Relaxed structures: P63/mmc BN(0001) on R-3m Cs2O(0001)

3 cells of BN(0001) on 1 of Cs2O(0001), with [01-10] along [1-210]; the film is strained by −4.1% and −4.1% in the plane and −2.2% along its normal. The learned potential PET-MAD placed the film on the substrate, for up to three pairs of terminations. DFT then relaxed up to 6 Å on each side of the interface, with the rest of the substrate held and the rest of the film rigid, and the same atoms of each slab alone.

The interface (18 B, 6 Cs, 18 N and 3 O atoms), relaxed in r2SCAN+rVV10:
45
Lattice="4.1547 0 0 -2.0773 3.598 0 0 0 50.4" pbc="T T F"
Cs 0.005 0.002 7.474
O -0.001 2.414 9.024
Cs 2.085 1.201 10.491
Cs 0 2.399 13.806
O 2.077 1.199 15.323
Cs 0 0 16.84
Cs 2.057 1.214 20.213
O 4.133 0.016 21.723
Cs -0.022 2.415 23.229
N 2.725 0.034 26.768
B 4.11 0.034 26.769
N 0.647 1.233 26.769
B 2.032 1.233 26.767
B -0.045 2.433 26.773
N 2.724 2.432 26.767
B 2.716 0.04 30.03
N 4.101 0.04 30.029
B 0.639 1.239 30.03
N 2.024 1.239 30.029
N -0.054 2.438 30.031
B 2.716 2.439 30.03
N 2.703 0.037 33.318
B 4.088 0.038 33.318
N 0.626 1.237 33.318
B 2.01 1.237 33.318
B -0.067 2.436 33.318
N 2.703 2.436 33.318
B 2.701 0.038 36.484
N 4.086 0.038 36.484
B 0.624 1.238 36.484
N 2.009 1.238 36.484
N -0.068 2.437 36.484
B 2.701 2.437 36.484
N 2.706 0.013 39.724
B 4.091 0.013 39.723
N 0.629 1.212 39.724
B 2.014 1.213 39.723
B -0.063 2.412 39.723
N 2.706 2.412 39.724
B 2.702 0.039 42.989
N 4.087 0.039 42.985
B 0.625 1.238 42.989
N 2.01 1.238 42.985
N -0.068 2.437 42.985
B 2.702 2.437 42.989

The slab of R-3m Cs2O(0001) alone (6 Cs and 3 O atoms), relaxed in r2SCAN+rVV10:
9
Lattice="4.1547 0 0 -2.0773 3.598 0 0 0 28.8" pbc="T T F"
Cs 0.005 0.002 6.551
O -0.001 2.414 8.101
Cs 2.085 1.201 9.568
Cs 0 2.399 12.883
O 2.077 1.199 14.4
Cs 0 0 15.917
Cs 2.072 1.188 19.259
O 2.071 3.588 20.764
Cs -0.004 2.388 22.277

The strained slab of P63/mmc BN(0001) alone (18 B and 18 N atoms), relaxed in r2SCAN+rVV10:
36
Lattice="4.1547 0 0 -2.0773 3.598 0 0 0 30.24" pbc="T T F"
N 2.695 0.02 7.019
B 4.08 0.019 7.023
N 0.618 1.219 7.019
B 2.003 1.219 7.023
B -0.074 2.418 7.023
N 2.695 2.418 7.02
B 2.69 0.023 10.293
N 4.075 0.023 10.292
B 0.613 1.223 10.292
N 1.997 1.223 10.292
N -0.08 2.422 10.292
B 2.69 2.422 10.292
N 2.714 0.064 13.538
B 4.099 0.064 13.539
N 0.637 1.263 13.538
B 2.022 1.264 13.539
B -0.056 2.463 13.539
N 2.714 2.462 13.538
B 2.712 0.065 16.705
N 4.097 0.065 16.705
B 0.635 1.264 16.705
N 2.02 1.264 16.705
N -0.057 2.464 16.705
B 2.712 2.464 16.705
N 2.717 0.04 19.944
B 4.102 0.04 19.944
N 0.64 1.239 19.944
B 2.025 1.24 19.944
B -0.052 2.439 19.944
N 2.717 2.438 19.944
B 2.713 0.065 23.21
N 4.098 0.065 23.206
B 0.636 1.265 23.21
N 2.021 1.265 23.206
N -0.056 2.464 23.206
B 2.713 2.464 23.21
